Relaxed surfaces of CsLiZn12Al2 (Amm2)

Miller indices refer to the conventional cell with roughly a = 15.9 Å, b = 7.9 Å, c = 4.6 Å. A slab's termination, or an adsorbate's site, needn't be the most stable one. Unless it was free, the lattice is the bulk crystal's, which may come from another functional.

A (100) slab (4 Al, 2 Cs, 2 Li and 24 Zn atoms), relaxed in r2SCAN+rVV10:
32
Lattice="4.5605 0 0 0 7.8852 0 0 0 32.2452" pbc="T T F"
Cs 4.418 0 8.39
Zn 2.074 3.943 11.269
Zn 4.361 2.625 11.435
Zn 4.361 5.26 11.435
Zn 2.081 1.325 11.454
Zn 2.081 6.561 11.454
Zn 4.342 0 11.686
Zn 1.334 2.636 13.795
Al 3.625 3.943 13.764
Zn 1.334 5.249 13.795
Al 1.353 0 13.899
Zn 3.601 1.332 13.906
Zn 3.601 6.553 13.906
Zn 4.336 2.633 16.093
Li 2.05 3.943 16.059
Zn 4.336 5.252 16.093
Li 4.33 0 16.187
Zn 2.056 1.309 16.152
Zn 2.056 6.576 16.152
Zn 1.321 2.611 18.339
Al 3.633 3.943 18.346
Zn 1.321 5.274 18.339
Al 1.345 0 18.481
Zn 3.614 1.307 18.45
Zn 3.614 6.579 18.45
Zn 2.062 3.943 20.559
Zn 2.081 1.318 20.811
Zn 4.361 2.618 20.792
Zn 4.361 5.267 20.792
Zn 2.081 6.568 20.811
Zn 4.354 0 20.976
Cs 2.138 3.943 23.855

A (231) slab (10 Al, 5 Cs, 5 Li and 60 Zn atoms), relaxed in r2SCAN+rVV10 with the first 28 atoms held:
80
Lattice="7.8956 0 0 -0.0069 16.506 0 0 0 27.818" pbc="T T F"
Zn 2.471 3.382 11.805
Al 5.131 3.357 11.801
Zn 7.746 3.388 11.786
Zn 2.461 0.641 12.568
Zn 5.085 0.638 12.579
Zn 7.704 0.792 12.607
Zn 3.752 10.124 12.917
Zn 7.746 7.731 13.032
Zn 1.134 10.27 12.975
Zn 6.405 10.273 12.963
Zn 2.471 7.726 13.052
Al 5.131 7.749 13.061
Zn 2.444 5.142 13.862
Zn 5.078 5.144 13.857
Li 7.703 5.144 13.856
Al 1.186 2.729 13.99
Zn 3.802 2.759 13.975
Zn 6.422 2.754 13.994
Cs 3.955 13.365 13.969
Zn 1.141 0.009 14.768
Zn 6.412 0.013 14.757
Zn 3.759 0.163 14.796
Zn 7.704 9.496 15.106
Zn 3.802 7.103 15.221
Zn 6.422 7.097 15.241
Zn 2.461 9.645 15.152
Zn 5.085 9.641 15.164
Al 1.186 7.121 15.25
Zn 3.786 4.963 8.625
Li 7.684 7.478 8.62
Zn 6.426 5.019 8.769
Al 1.115 5.058 8.889
Zn 7.708 2.834 9.028
Zn 2.448 2.861 9.016
Zn 5.103 2.85 8.976
Cs 3.85 14.494 9.034
Zn 2.522 7.021 9.309
Zn 5.085 6.943 9.413
Zn 1.142 1.234 10.46
Zn 6.406 1.231 10.457
Zn 3.763 1.348 10.502
Zn 3.812 8.663 10.718
Zn 7.7 10.751 10.658
Al 1.176 8.525 10.8
Zn 6.424 8.512 10.785
Zn 2.46 11 10.82
Zn 5.097 10.999 10.822
Zn 1.111 5.767 11.516
Li 3.738 5.808 11.457
Zn 6.419 5.77 11.523
Cs 7.832 13.999 11.83
Zn 2.459 2.13 16.204
Al 5.111 2.075 16.198
Zn 7.762 2.14 16.194
Zn 1.126 4.411 16.186
Li 3.753 4.41 16.158
Zn 6.406 4.376 16.274
Cs 0.012 12.642 16.485
Zn 2.469 16.009 17.023
Zn 5.086 15.965 17.032
Zn 7.699 16.106 17.004
Zn 3.773 8.84 17.31
Zn 1.15 8.913 17.347
Zn 6.403 8.889 17.347
Zn 2.462 6.317 17.383
Zn 7.762 6.313 17.384
Al 5.106 6.355 17.389
Zn 3.797 1.377 18.404
Al 1.174 1.319 18.502
Zn 6.4 1.367 18.452
Zn 5.069 3.685 18.643
Zn 2.482 3.663 18.741
Li 7.713 3.676 18.734
Cs 3.991 11.82 19.248
Zn 2.489 8.062 19.448
Zn 7.728 8.097 19.435
Zn 5.084 8.058 19.467
Zn 3.799 5.753 19.652
Zn 6.407 5.806 19.689
Al 1.171 5.818 19.767

A (031) slab (10 Al, 5 Cs, 5 Li and 60 Zn atoms), relaxed in r2SCAN+rVV10 with the first 32 atoms held:
80
Lattice="7.8956 0 0 0 15.8652 0 0 0 26.2838" pbc="T T F"
Zn 3.802 5.673 11.239
Zn 3.802 10.192 11.239
Al 1.186 5.648 11.262
Zn 6.422 5.673 11.259
Al 1.186 10.217 11.262
Zn 6.422 10.192 11.259
Zn 6.412 3.249 12.749
Zn 3.759 3.405 12.745
Zn 1.134 7.933 12.746
Li 3.759 7.933 12.745
Zn 3.759 12.46 12.745
Zn 6.412 12.616 12.749
Zn 1.141 3.249 12.761
Zn 6.395 7.933 12.75
Zn 1.141 12.616 12.761
Cs 3.962 0 12.862
Al 5.138 5.648 13.539
Zn 2.478 5.673 13.536
Zn 7.753 5.673 13.516
Zn 2.478 10.192 13.536
Al 5.138 10.217 13.539
Zn 7.753 10.192 13.516
Zn 2.467 3.249 15.026
Zn 5.092 3.249 15.038
Zn 7.71 3.405 15.022
Zn 2.451 7.933 15.028
Zn 5.085 7.933 15.023
Li 7.71 7.933 15.022
Zn 7.71 12.46 15.022
Zn 2.467 12.616 15.026
Zn 5.092 12.616 15.038
Cs 0.018 0 15.139
Cs 3.97 0 7.213
Li 3.761 7.933 7.756
Zn 6.436 3.45 8.319
Zn 1.15 3.478 8.32
Zn 3.757 3.537 8.323
Zn 1.108 7.933 8.319
Zn 6.452 7.933 8.308
Zn 3.757 12.328 8.323
Zn 1.15 12.387 8.32
Zn 6.436 12.415 8.319
Al 5.126 5.731 8.816
Zn 7.749 5.719 8.771
Zn 2.461 5.774 8.787
Zn 2.461 10.091 8.787
Al 5.126 10.134 8.816
Zn 7.749 10.146 8.771
Cs 0.004 0 9.887
Zn 2.458 3.248 10.546
Zn 5.099 3.246 10.546
Zn 2.494 7.933 10.495
Zn 5.053 7.933 10.501
Zn 2.458 12.617 10.546
Zn 5.099 12.62 10.546
Zn 7.72 3.391 10.557
Li 7.711 7.933 10.554
Zn 7.72 12.474 10.557
Al 1.175 5.702 15.801
Zn 6.415 5.741 15.793
Zn 3.816 5.76 15.782
Zn 3.816 10.105 15.782
Zn 6.415 10.124 15.793
Al 1.175 10.163 15.801
Zn 1.137 3.426 17.324
Zn 6.429 3.44 17.317
Zn 3.77 3.487 17.267
Zn 1.137 12.44 17.324
Zn 3.77 12.378 17.267
Zn 6.429 12.425 17.317
Zn 1.104 7.933 17.555
Li 3.749 7.933 17.667
Zn 6.414 7.933 17.683
Zn 2.461 5.604 18.123
Zn 7.74 5.642 18.089
Zn 7.74 10.223 18.089
Zn 2.461 10.261 18.123
Al 5.112 5.597 18.182
Al 5.112 10.268 18.182
Cs 3.976 0 18.391

A (101) slab (10 Al, 5 Cs, 5 Li and 60 Zn atoms), relaxed in r2SCAN+rVV10 with the first 25 atoms held:
80
Lattice="7.8852 0 0 0 16.5077 0 0 0 27.7705" pbc="T T F"
Zn 2.621 0.663 12.61
Zn 5.264 0.663 12.61
Zn 0 0.818 12.634
Zn 1.326 3.196 12.573
Al 3.943 3.164 12.591
Zn 6.559 3.196 12.573
Zn 3.943 10.151 12.944
Zn 1.321 10.295 13.006
Zn 6.564 10.295 13.006
Zn 1.326 7.539 13.821
Zn 6.559 7.539 13.821
Li 0 5.17 13.884
Zn 2.631 5.168 13.891
Zn 5.254 5.168 13.891
Al 3.943 7.556 13.853
Cs 3.943 13.359 14.11
Zn 1.321 0.033 14.801
Zn 6.564 0.033 14.801
Zn 3.943 0.188 14.825
Al 0 2.534 14.782
Zn 2.617 2.566 14.765
Zn 5.268 2.566 14.765
Zn 0 9.521 15.135
Zn 2.621 9.665 15.198
Zn 5.264 9.665 15.198
Li 0 6.907 7.823
Zn 1.3 4.518 8.1
Al 3.943 4.474 8.066
Zn 6.585 4.518 8.1
Zn 0 2.212 8.302
Zn 2.621 2.21 8.318
Zn 5.265 2.21 8.318
Zn 2.652 6.703 8.563
Zn 5.233 6.703 8.563
Cs 3.943 14.855 8.699
Zn 1.303 8.777 9.344
Zn 6.582 8.777 9.344
Al 3.943 8.871 9.379
Zn 1.315 1.383 10.42
Zn 3.943 1.442 10.448
Zn 6.57 1.383 10.42
Al 0 3.887 10.44
Zn 2.64 3.944 10.431
Zn 5.245 3.944 10.431
Zn 1.276 6.122 10.736
Zn 6.609 6.122 10.736
Zn 0 10.642 10.68
Zn 2.615 10.775 10.717
Zn 5.27 10.775 10.717
Li 3.943 5.914 11.494
Zn 2.635 8.167 11.64
Zn 5.25 8.167 11.64
Cs 0 14.057 11.569
Al 0 8.162 11.693
Li 3.943 4.342 16.152
Zn 1.284 4.402 16.174
Zn 6.601 4.402 16.174
Zn 2.645 6.655 16.208
Zn 5.24 6.655 16.208
Al 0 6.752 16.22
Cs 0 12.76 16.16
Zn 2.625 15.805 16.944
Zn 5.26 15.805 16.944
Al 3.943 1.621 17.14
Zn 1.327 1.76 17.075
Zn 6.558 1.76 17.075
Zn 0 16.095 17.077
Zn 3.943 8.891 17.189
Zn 1.315 9.028 17.242
Zn 6.57 9.028 17.242
Zn 2.639 3.477 18.354
Zn 5.246 3.477 18.354
Al 3.943 5.648 18.647
Zn 1.293 5.534 18.724
Zn 6.593 5.534 18.724
Zn 0 7.702 18.949
Cs 3.943 12.036 18.873
Li 0 3.152 18.968
Zn 2.589 7.766 18.983
Zn 5.296 7.766 18.983

A (131) slab (10 Al, 5 Cs, 5 Li and 60 Zn atoms), relaxed in r2SCAN+rVV10 with the first 32 atoms held:
80
Lattice="7.8956 0 0 3.9443 16.0278 0 0 0 27.3011" pbc="T T F"
Zn 7.746 4.552 11.549
Zn 2.471 4.549 11.568
Al 5.131 4.524 11.568
Zn 3.752 11.38 11.749
Zn 6.405 11.534 11.775
Zn 9.03 11.532 11.787
Zn 2.471 9.022 12.21
Al 5.131 9.047 12.217
Zn 7.746 9.025 12.191
Cs 3.955 14.734 12.349
Zn 2.461 1.938 12.698
Zn 5.085 1.937 12.71
Zn 7.704 2.093 12.717
Zn 2.444 6.574 13.365
Zn 5.078 6.575 13.361
Li 7.703 6.575 13.36
Al 1.186 4.2 13.822
Zn 3.802 4.229 13.803
Zn 6.422 4.226 13.822
Zn 7.704 11.057 14.003
Zn 5.085 11.208 14.041
Zn 10.356 11.21 14.029
Zn 3.802 8.702 14.445
Zn 6.422 8.699 14.464
Al 9.082 8.723 14.471
Cs 7.906 14.41 14.603
Zn 1.141 1.613 14.965
Zn 6.412 1.615 14.952
Zn 3.759 1.769 14.971
Li 3.759 6.251 15.614
Zn 6.395 6.25 15.619
Zn 9.03 6.251 15.615
Li 7.689 8.101 7.861
Zn 3.785 5.651 8.24
Zn 6.423 5.711 8.451
Al 9.019 5.762 8.611
Zn 2.518 7.791 8.598
Zn 5.088 7.73 8.723
Cs 7.863 15.333 8.657
Zn 5.096 3.583 8.831
Zn 2.461 3.59 8.863
Zn 7.705 3.559 8.868
Zn 7.709 11.771 9.529
Zn 5.098 11.897 9.553
Zn 10.358 11.911 9.563
Zn 6.431 9.502 9.83
Al 9.055 9.506 9.843
Zn 3.805 9.586 9.794
Zn 1.141 2.231 10.537
Zn 6.405 2.228 10.538
Zn 3.765 2.348 10.582
Li 3.738 6.904 10.914
Zn 6.425 6.896 10.984
Zn 9.017 6.915 11.017
Al 5.112 3.918 16.087
Zn 2.461 3.966 16.091
Zn 7.761 3.997 16.078
Zn 3.766 10.661 16.282
Zn 6.403 10.806 16.306
Zn 9.041 10.842 16.299
Zn 2.454 8.255 16.721
Al 5.115 8.297 16.722
Zn 7.763 8.256 16.704
Cs 3.988 14.035 16.917
Zn 7.709 1.553 17.24
Zn 5.089 1.425 17.278
Zn 2.476 1.458 17.275
Zn 5.059 5.849 18.212
Li 7.705 5.858 18.245
Zn 2.48 5.835 18.319
Zn 3.799 3.515 18.367
Zn 6.397 3.52 18.4
Al 1.174 3.487 18.466
Zn 5.084 10.32 18.546
Zn 7.722 10.262 18.48
Zn 10.369 10.31 18.525
Zn 3.796 8.043 19.037
Zn 6.397 8.06 19.062
Al 9.07 8.075 19.143
Cs 7.943 13.777 19.426

A (302) slab (10 Al, 5 Cs, 5 Li and 60 Zn atoms), relaxed in r2SCAN+rVV10 with the first 35 atoms held:
80
Lattice="7.8852 0 0 3.9426 17.2772 0 0 0 28.4644" pbc="T T F"
Zn 1.312 4.667 12.126
Li 3.943 4.67 12.119
Zn 6.574 4.667 12.126
Zn 2.617 7.028 12.358
Zn 5.268 7.028 12.358
Al 7.885 7.041 12.392
Zn 6.564 16.736 12.378
Zn 9.206 16.736 12.378
Zn 3.943 16.886 12.421
Al 3.943 1.942 12.676
Zn 1.326 1.975 12.663
Zn 6.559 1.975 12.663
Cs 7.885 12.764 13.382
Zn 3.943 8.828 13.913
Zn 6.564 8.963 13.993
Zn 9.206 8.963 13.993
Zn 2.631 3.764 14.22
Zn 5.254 3.764 14.22
Li 7.885 3.767 14.213
Al 3.943 6.138 14.486
Zn 6.559 6.125 14.452
Zn 9.211 6.125 14.452
Zn 5.264 15.833 14.472
Zn 10.507 15.833 14.472
Zn 7.885 15.983 14.515
Al 7.885 1.039 14.77
Zn 2.617 1.073 14.757
Zn 5.268 1.073 14.757
Cs 3.943 11.861 15.476
Zn 7.885 7.925 16.007
Zn 2.621 8.06 16.087
Zn 5.264 8.06 16.087
Zn 1.312 2.862 16.314
Li 3.943 2.864 16.307
Zn 6.574 2.862 16.314
Cs 7.885 15.586 7.549
Zn 7.885 1.528 8.266
Zn 2.636 1.594 8.314
Zn 5.249 1.594 8.314
Zn 1.316 3.848 8.421
Zn 6.569 3.848 8.421
Al 3.943 3.913 8.421
Li 7.885 5.758 9.729
Zn 2.635 5.777 9.763
Zn 5.25 5.777 9.763
Zn 6.564 8.027 10.214
Zn 9.206 8.027 10.214
Al 3.943 8.056 10.233
Zn 1.32 0.437 10.277
Zn 6.565 0.437 10.277
Zn 3.943 0.489 10.331
Al 7.885 2.942 10.602
Zn 2.646 2.977 10.629
Zn 5.239 2.977 10.629
Cs 3.943 13.657 11.069
Zn 7.885 9.677 11.76
Zn 2.62 9.771 11.835
Zn 5.265 9.771 11.835
Zn 6.569 14.906 16.529
Zn 9.201 14.906 16.529
Zn 2.648 5.146 16.706
Zn 5.237 5.146 16.706
Al 7.885 5.154 16.728
Zn 3.943 15.156 16.658
Zn 1.314 0.048 16.976
Zn 6.571 0.048 16.976
Al 7.885 17.22 16.956
Zn 6.569 7.334 18.086
Zn 9.201 7.334 18.086
Cs 7.885 11.039 18.138
Zn 3.943 7.484 18.171
Zn 2.638 1.689 18.332
Zn 5.247 1.689 18.332
Li 7.885 1.353 18.935
Zn 1.303 3.738 18.892
Zn 6.582 3.738 18.892
Al 3.943 3.813 18.914
Zn 7.885 5.788 19.575
Zn 2.619 5.866 19.588
Zn 5.266 5.866 19.588

A (001) slab (10 Al, 5 Cs, 5 Li and 60 Zn atoms), relaxed in r2SCAN+rVV10 with the first 32 atoms held:
80
Lattice="7.8852 0 0 0 15.8652 0 0 0 26.4503" pbc="T T F"
Zn 1.321 3.249 11.205
Zn 6.564 3.249 11.205
Zn 3.943 3.405 11.185
Zn 1.312 7.933 11.192
Li 3.943 7.933 11.185
Zn 6.574 7.933 11.192
Zn 3.943 12.46 11.185
Zn 1.321 12.616 11.205
Zn 6.564 12.616 11.205
Cs 3.943 0 11.42
Al 3.943 5.648 12.776
Zn 1.326 5.673 12.75
Zn 6.559 5.673 12.75
Zn 1.326 10.192 12.75
Al 3.943 10.217 12.776
Zn 6.559 10.192 12.75
Zn 2.621 3.249 13.486
Zn 5.264 3.249 13.486
Zn 0 3.405 13.466
Li 0 7.933 13.465
Zn 2.631 7.933 13.472
Zn 5.254 7.933 13.472
Zn 0 12.46 13.466
Zn 2.621 12.616 13.486
Zn 5.264 12.616 13.486
Cs 0 0 13.7
Zn 2.617 5.673 15.031
Zn 5.268 5.673 15.031
Zn 2.617 10.192 15.031
Zn 5.268 10.192 15.031
Al 0 5.648 15.057
Al 0 10.217 15.057
Cs 0 0 8.013
Zn 1.327 5.633 8.162
Al 3.943 5.647 8.165
Zn 6.558 5.633 8.162
Zn 1.327 10.232 8.162
Al 3.943 10.218 8.165
Zn 6.558 10.232 8.162
Li 0 7.933 8.523
Zn 2.635 7.933 8.596
Zn 5.25 7.933 8.596
Zn 2.625 3.434 8.931
Zn 5.261 3.434 8.931
Zn 0 3.5 8.939
Zn 0 12.365 8.939
Zn 2.625 12.431 8.931
Zn 5.261 12.431 8.931
Al 0 5.714 10.501
Zn 2.639 5.733 10.51
Zn 5.246 5.733 10.51
Zn 2.639 10.132 10.51
Zn 5.246 10.132 10.51
Al 0 10.151 10.501
Zn 1.32 3.215 15.674
Zn 6.565 3.215 15.674
Zn 3.943 3.372 15.669
Zn 1.273 7.933 15.722
Li 3.943 7.933 15.654
Zn 6.612 7.933 15.722
Zn 3.943 12.493 15.669
Zn 1.32 12.65 15.674
Zn 6.565 12.65 15.674
Cs 3.943 0 16.432
Al 3.943 5.694 17.474
Zn 1.315 5.778 17.494
Zn 6.57 5.778 17.494
Zn 1.315 10.088 17.494
Zn 6.57 10.088 17.494
Al 3.943 10.172 17.474
Zn 2.603 3.455 17.896
Zn 5.282 3.455 17.896
Zn 0 3.589 17.885
Zn 2.649 7.933 17.908
Zn 5.236 7.933 17.908
Zn 0 12.276 17.885
Zn 2.603 12.411 17.896
Zn 5.282 12.411 17.896
Li 0 7.933 18.505
Cs 0 0 18.977

A (102) slab (10 Al, 5 Cs, 5 Li and 60 Zn atoms), relaxed in r2SCAN+rVV10 with the first 29 atoms held:
80
Lattice="7.8852 0 0 3.9426 16.0282 0 0 0 27.7978" pbc="T T F"
Zn 3.943 11.394 12.12
Zn 6.564 11.546 12.162
Zn 9.206 11.546 12.162
Al 3.943 4.425 12.726
Zn 1.326 4.454 12.704
Zn 6.559 4.454 12.704
Cs 3.943 14.731 12.837
Zn 2.621 1.949 13.087
Zn 5.264 1.949 13.087
Zn 7.885 2.106 13.089
Zn 6.559 8.926 13.347
Zn 9.211 8.926 13.347
Al 3.943 8.948 13.376
Zn 2.631 6.587 13.74
Zn 5.254 6.587 13.74
Li 7.885 6.588 13.733
Zn 7.885 11.07 14.378
Zn 5.264 11.221 14.419
Zn 10.507 11.221 14.419
Zn 2.617 4.129 14.961
Zn 5.268 4.129 14.961
Al 7.885 4.1 14.983
Cs 7.885 14.407 15.094
Zn 1.321 1.625 15.344
Zn 6.564 1.625 15.344
Zn 3.943 1.782 15.346
Zn 2.617 8.602 15.604
Zn 5.268 8.602 15.604
Al 7.885 8.623 15.633
Zn 1.319 5.068 8.128
Al 3.943 5.115 8.149
Zn 6.566 5.068 8.128
Zn 2.633 2.834 8.616
Zn 5.252 2.834 8.616
Zn 7.885 2.8 8.587
Li 7.885 7.337 8.553
Zn 2.627 7.323 8.752
Zn 5.258 7.323 8.752
Al 3.943 9.626 8.804
Zn 6.564 9.638 8.787
Zn 9.207 9.638 8.787
Cs 7.885 15.161 8.867
Zn 7.885 11.641 9.892
Zn 5.263 11.69 9.885
Zn 10.508 11.69 9.885
Zn 2.644 4.813 10.495
Zn 5.241 4.813 10.495
Al 7.885 4.797 10.46
Zn 1.318 2.301 10.816
Zn 3.943 2.297 10.833
Zn 6.567 2.301 10.816
Zn 2.638 9.204 11.12
Zn 5.247 9.204 11.12
Al 7.885 9.237 11.11
Zn 6.588 6.953 11.208
Zn 9.182 6.953 11.208
Li 3.943 6.938 11.285
Li 3.943 6.258 15.905
Zn 6.613 6.257 15.97
Zn 9.157 6.257 15.97
Zn 3.943 10.769 16.573
Zn 6.567 10.939 16.597
Zn 9.204 10.939 16.597
Al 3.943 3.702 17.404
Zn 1.326 3.811 17.407
Zn 6.56 3.811 17.407
Cs 3.943 14.112 17.414
Zn 2.623 1.354 17.587
Zn 5.262 1.354 17.587
Zn 7.885 1.63 17.629
Zn 6.561 8.096 18.024
Zn 9.209 8.096 18.024
Al 3.943 8.191 18.034
Zn 2.653 5.889 18.115
Zn 5.232 5.889 18.115
Li 7.885 5.808 18.696
Zn 7.885 10.173 18.726
Zn 2.602 10.356 18.757
Zn 5.284 10.356 18.757
Cs 7.885 13.644 19.791

A (231) slab (10 Al, 5 Cs, 5 Li and 60 Zn atoms), relaxed in r2SCAN+rVV10 with the first 32 atoms held:
80
Lattice="7.8956 0 0 -0.0069 16.506 0 0 0 26.5614" pbc="T T F"
Zn 1.127 5.772 11.668
Li 3.752 5.772 11.667
Zn 6.388 5.771 11.673
Zn 2.471 3.382 11.805
Al 5.131 3.357 11.801
Zn 7.746 3.388 11.786
Cs 0.004 13.993 11.78
Zn 2.461 0.641 12.568
Zn 5.085 0.638 12.579
Zn 7.704 0.792 12.607
Zn 3.752 10.124 12.917
Zn 7.746 7.731 13.032
Zn 1.134 10.27 12.975
Zn 6.405 10.273 12.963
Zn 2.471 7.726 13.052
Al 5.131 7.749 13.061
Zn 2.444 5.142 13.862
Zn 5.078 5.144 13.857
Li 7.703 5.144 13.856
Al 1.186 2.729 13.99
Zn 3.802 2.759 13.975
Zn 6.422 2.754 13.994
Cs 3.955 13.365 13.969
Zn 1.141 0.009 14.768
Zn 6.412 0.013 14.757
Zn 3.759 0.163 14.796
Zn 7.704 9.496 15.106
Zn 3.802 7.103 15.221
Zn 6.422 7.097 15.241
Zn 2.461 9.645 15.152
Zn 5.085 9.641 15.164
Al 1.186 7.121 15.25
Cs 3.921 14.888 7.998
Zn 2.429 9.089 8.411
Al 5.139 9.052 8.426
Zn 7.743 9.388 8.434
Li 7.692 6.759 8.693
Zn 3.77 11.29 8.682
Zn 1.206 11.518 8.721
Zn 6.363 11.539 8.711
Zn 2.495 2.343 8.875
Zn 5.09 2.36 8.888
Zn 7.708 2.356 8.871
Zn 3.798 4.475 9.166
Zn 6.41 4.454 9.423
Zn 2.501 6.628 9.353
Zn 5.072 6.604 9.405
Al 1.171 4.442 9.451
Zn 6.404 0.949 10.464
Zn 1.146 0.969 10.464
Zn 3.777 0.972 10.495
Zn 6.436 8.342 10.72
Al 1.151 8.374 10.701
Zn 3.788 8.45 10.781
Zn 7.708 10.723 10.819
Zn 5.096 10.847 10.862
Zn 2.452 10.881 10.885
Al 5.115 2.139 16.136
Zn 2.469 2.173 16.132
Li 3.752 4.574 16.102
Zn 7.751 2.274 16.153
Zn 6.419 4.564 16.23
Zn 1.084 4.58 16.256
Cs -0.002 12.748 16.306
Zn 7.695 16.247 17.042
Zn 2.462 16.081 17.076
Zn 5.073 16.061 17.068
Zn 3.761 8.693 17.312
Zn 1.157 8.878 17.351
Zn 6.382 8.863 17.353
Zn 7.737 6.637 17.509
Zn 2.433 6.43 17.627
Al 5.133 6.437 17.706
Zn 2.51 3.813 18.329
Zn 5.02 3.8 18.317
Zn 3.79 1.522 18.364
Al 1.143 1.566 18.424
Zn 6.407 1.588 18.404
Cs 3.936 12.02 18.682
Li 7.695 4.075 18.753

A (131) slab (10 Al, 5 Cs, 5 Li and 60 Zn atoms), relaxed in r2SCAN+rVV10 with the first 29 atoms held:
80
Lattice="7.8956 0 0 3.9443 16.0278 0 0 0 27.4699" pbc="T T F"
Li 3.752 6.898 12.055
Zn 6.388 6.898 12.06
Zn 9.023 6.898 12.056
Zn 2.471 4.549 12.517
Al 5.131 4.524 12.517
Zn 7.746 4.552 12.498
Zn 3.752 11.38 12.698
Zn 6.405 11.534 12.724
Zn 9.03 11.532 12.736
Zn 7.746 9.025 13.14
Zn 2.471 9.022 13.159
Al 5.131 9.047 13.166
Cs 3.955 14.734 13.298
Zn 2.461 1.938 13.647
Zn 5.085 1.937 13.66
Zn 7.704 2.093 13.666
Zn 2.444 6.574 14.314
Zn 5.078 6.575 14.31
Li 7.703 6.575 14.309
Al 1.186 4.2 14.771
Zn 3.802 4.229 14.752
Zn 6.422 4.226 14.772
Zn 7.704 11.057 14.952
Zn 5.085 11.208 14.99
Zn 10.356 11.21 14.978
Zn 3.802 8.702 15.394
Zn 6.422 8.699 15.414
Al 9.082 8.723 15.42
Cs 7.906 14.41 15.552
Cs 3.871 15.542 7.755
Zn 3.774 11.839 8.307
Zn 6.366 12.048 8.297
Zn 9.101 12.026 8.305
Zn 2.438 9.599 8.391
Al 5.135 9.561 8.396
Zn 7.74 9.887 8.391
Li 7.691 7.298 9.107
Zn 2.475 2.872 9.359
Zn 5.102 2.901 9.383
Zn 7.706 2.931 9.367
Zn 2.492 7.27 9.73
Zn 5.057 7.26 9.738
Zn 3.796 5.057 9.988
Zn 6.409 5.079 10.096
Al 9.066 5.051 10.117
Cs 7.818 15.124 10.381
Zn 7.711 11.654 10.535
Zn 5.099 11.761 10.539
Zn 10.347 11.815 10.559
Al 9.049 9.291 10.741
Zn 6.429 9.254 10.755
Zn 3.789 9.375 10.803
Zn 1.145 2.238 11.478
Zn 6.407 2.206 11.481
Zn 3.769 2.336 11.498
Zn 1.142 1.658 15.958
Zn 6.406 1.698 15.971
Zn 3.766 1.821 15.981
Li 3.752 6.371 16.622
Zn 6.423 6.379 16.766
Zn 8.985 6.381 16.775
Zn 2.466 4.027 16.979
Al 5.11 4.012 16.991
Zn 7.749 4.097 16.991
Zn 3.758 10.609 17.229
Zn 6.377 10.724 17.229
Zn 9.059 10.743 17.24
Zn 7.738 8.583 17.746
Zn 2.432 8.412 17.883
Al 5.123 8.438 17.956
Zn 7.714 1.707 18.23
Zn 2.463 1.616 18.273
Zn 5.088 1.603 18.277
Cs 3.948 14.054 18.684
Zn 2.511 5.934 18.944
Zn 5.018 5.928 18.942
Al 1.137 3.718 19.337
Zn 3.789 3.679 19.29
Zn 6.412 3.735 19.311
Li 7.699 6.24 19.339

A (102) slab (10 Al, 5 Cs, 5 Li and 60 Zn atoms), relaxed in r2SCAN+rVV10 with the first 32 atoms held:
80
Lattice="7.8852 0 0 3.9426 16.0282 0 0 0 27.1235" pbc="T T F"
Li 3.943 7.561 11.476
Zn 6.574 7.56 11.483
Zn 9.197 7.56 11.483
Zn 3.943 12.043 12.12
Zn 6.564 12.194 12.162
Zn 9.206 12.194 12.162
Zn 1.326 5.102 12.704
Al 3.943 5.074 12.726
Zn 6.559 5.102 12.704
Cs 3.943 15.38 12.837
Zn 2.621 2.598 13.087
Zn 5.264 2.598 13.087
Zn 7.885 2.755 13.089
Zn 6.559 9.575 13.347
Zn 9.211 9.575 13.347
Al 3.943 9.596 13.376
Zn 2.631 7.236 13.74
Zn 5.254 7.236 13.74
Li 7.885 7.237 13.733
Zn 7.885 11.719 14.378
Zn 5.264 11.87 14.419
Zn 10.507 11.87 14.419
Al 7.885 4.749 14.983
Zn 2.617 4.778 14.961
Zn 5.268 4.778 14.961
Cs 7.885 15.056 15.094
Zn 1.321 2.274 15.344
Zn 6.564 2.274 15.344
Zn 3.943 2.431 15.346
Zn 2.617 9.251 15.604
Zn 5.268 9.251 15.604
Al 7.885 9.272 15.633
Cs 3.943 15.939 7.862
Al 3.943 5.744 8.138
Zn 6.557 5.728 8.137
Zn 9.214 5.728 8.137
Zn 2.629 3.431 8.599
Zn 5.256 3.431 8.599
Zn 7.885 3.498 8.588
Li 7.885 7.947 8.827
Al 3.943 10.27 8.803
Zn 6.557 10.269 8.785
Zn 9.213 10.269 8.785
Zn 2.637 7.945 8.925
Zn 5.248 7.945 8.925
Zn 7.885 12.262 9.846
Zn 5.261 12.383 9.864
Zn 10.51 12.383 9.864
Cs 7.885 15.754 10.385
Zn 2.637 5.495 10.483
Zn 5.249 5.495 10.483
Al 7.885 5.464 10.469
Zn 1.313 2.943 10.814
Zn 6.572 2.943 10.814
Zn 3.943 3.098 10.836
Zn 2.636 9.861 11.115
Zn 5.25 9.861 11.115
Al 7.885 9.854 11.108
Li 3.943 6.867 15.907
Zn 6.607 6.875 15.964
Zn 9.163 6.875 15.964
Zn 6.571 11.748 16.547
Zn 9.199 11.748 16.547
Zn 3.943 11.782 16.54
Al 3.943 4.308 17.383
Zn 1.309 4.383 17.397
Zn 6.576 4.383 17.397
Zn 2.621 1.994 17.556
Zn 5.264 1.994 17.556
Zn 7.885 2.165 17.574
Al 3.943 8.609 18.04
Zn 6.576 8.537 18.071
Zn 9.194 8.537 18.071
Zn 2.64 6.39 18.162
Zn 5.246 6.39 18.162
Zn 5.274 10.738 18.409
Zn 7.885 10.663 18.405
Zn 10.496 10.738 18.409
Cs 3.943 14.71 18.69
Li 7.885 6.275 18.807
